Relaxed structures from a DFT study of atomic Zn adsorbed on W(110)

They can include metastable forms and reference structures, such as a clean host or a free molecule. Learned potentials proposed many of the starting structures, and made any amorphous part.

A slab (W64Zn), relaxed in rev-vdW-DF2 with the first 32 atoms held:
65
Lattice="10.9878 0 0 -3.6626 10.3594 0 0 0 22.5" pbc="T T F"
W 0 0 6
W 2.747 0 6
W 5.494 0 6
W 8.241 0 6
W -0.916 2.59 6
W 1.831 2.59 6
W 4.578 2.59 6
W 7.325 2.59 6
W -1.831 5.18 6
W 0.916 5.18 6
W 3.663 5.18 6
W 6.41 5.18 6
W -2.747 7.769 6
W 0 7.769 6
W 2.747 7.769 6
W 5.494 7.769 6
W 0.916 1.295 8.243
W 3.663 1.295 8.243
W 6.41 1.295 8.243
W 9.156 1.295 8.243
W 0 3.885 8.243
W 2.747 3.885 8.243
W 5.494 3.885 8.243
W 8.241 3.885 8.243
W -0.916 6.475 8.243
W 1.831 6.475 8.243
W 4.578 6.475 8.243
W 7.325 6.475 8.243
W -1.831 9.064 8.243
W 0.916 9.064 8.243
W 3.663 9.064 8.243
W 6.41 9.064 8.243
W -0.001 0 10.49
W 2.744 0.005 10.49
W 5.493 0 10.491
W -0.914 2.586 10.488
W 1.823 2.595 10.495
W 4.572 2.591 10.49
W 7.319 2.582 10.474
W -1.832 5.18 10.488
W 0.92 5.179 10.488
W 3.662 5.18 10.49
W 6.404 5.181 10.488
W 0.005 7.778 10.474
W 2.752 7.769 10.49
W 5.501 7.764 10.495
W 8.238 7.774 10.488
W 4.58 10.355 10.49
W 6.407 1.293 12.648
W 8.211 3.844 12.645
W -0.888 6.516 12.645
W 0.916 9.068 12.648
W 0.914 1.301 12.664
W 3.66 1.296 12.662
W 9.164 1.282 12.659
W -0.01 3.892 12.695
W 2.741 3.884 12.664
W 5.477 3.889 12.659
W 1.846 6.472 12.659
W 4.582 6.477 12.664
W 7.333 6.469 12.695
W -1.841 9.079 12.659
W 3.662 9.065 12.661
W 6.409 9.06 12.664
Zn -1.832 5.18 14.688

A slab (W64Zn), relaxed in rev-vdW-DF2 with the first 32 atoms held:
65
Lattice="10.9878 0 0 -3.6626 10.3594 0 0 0 22.5" pbc="T T F"
W 0 0 6
W 2.747 0 6
W 5.494 0 6
W 8.241 0 6
W -0.916 2.59 6
W 1.831 2.59 6
W 4.578 2.59 6
W 7.325 2.59 6
W -1.831 5.18 6
W 0.916 5.18 6
W 3.663 5.18 6
W 6.41 5.18 6
W -2.747 7.769 6
W 0 7.769 6
W 2.747 7.769 6
W 5.494 7.769 6
W 0.916 1.295 8.243
W 3.663 1.295 8.243
W 6.41 1.295 8.243
W 9.156 1.295 8.243
W 0 3.885 8.243
W 2.747 3.885 8.243
W 5.494 3.885 8.243
W 8.241 3.885 8.243
W -0.916 6.475 8.243
W 1.831 6.475 8.243
W 4.578 6.475 8.243
W 7.325 6.475 8.243
W -1.831 9.064 8.243
W 0.916 9.064 8.243
W 3.663 9.064 8.243
W 6.41 9.064 8.243
W 0.006 0.008 10.474
W 2.752 -0.001 10.49
W 8.239 0.005 10.487
W -0.918 2.595 10.49
W 1.831 2.59 10.491
W 4.581 2.585 10.49
W 7.325 2.59 10.49
W 0.911 5.181 10.49
W 3.657 5.172 10.474
W 6.412 5.175 10.487
W 9.149 5.185 10.495
W -2.742 7.769 10.487
W 0 7.769 10.49
W 2.742 7.77 10.487
W 5.494 7.769 10.487
W 1.839 10.354 10.495
W 0.918 1.298 12.648
W 2.745 3.882 12.648
W 4.549 6.434 12.645
W 6.438 9.105 12.645
W 3.664 1.294 12.661
W 6.409 1.29 12.664
W 9.148 1.308 12.659
W -0.001 3.885 12.661
W 5.503 3.871 12.659
W 8.241 3.89 12.663
W -0.921 6.473 12.663
W 1.816 6.478 12.659
W 7.316 6.481 12.693
W -1.815 9.061 12.659
W 0.92 9.066 12.664
W 3.672 9.058 12.694
Zn 5.485 7.777 14.689
